Relaxed point defects in PaAl4 (I4/mmm)

Each is one defect in a periodic cell, named by the atoms that it adds and removes. Nearby atoms may have rearranged, and its site needn't be the most stable one. Unless it was free, the lattice is the bulk crystal's, which may come from another functional.

One interstitial H atom (Al8HPa2, net moment 0.8 μB), relaxed in r2SCAN with the lattice free:
11
Lattice="4.0221 4.2162 0 4.0113 -4.2057 0 -6.0171 6.3085 -5.7139" pbc="T T T"
Al -3.881 4.237 -4.563
Al -0.013 4.305 -4.565
Al 0.054 2.161 -3.064
Al 0.049 6.387 -2.965
Al 2.055 4.284 -2.917
Al 2.06 0.058 -2.817
Al 2.137 -2.071 -1.318
Al 1.993 2.202 -1.316
Pa 0.049 0 -0.084
Pa 4.029 0.134 -0.084
H 4.612 2.17 -0.084
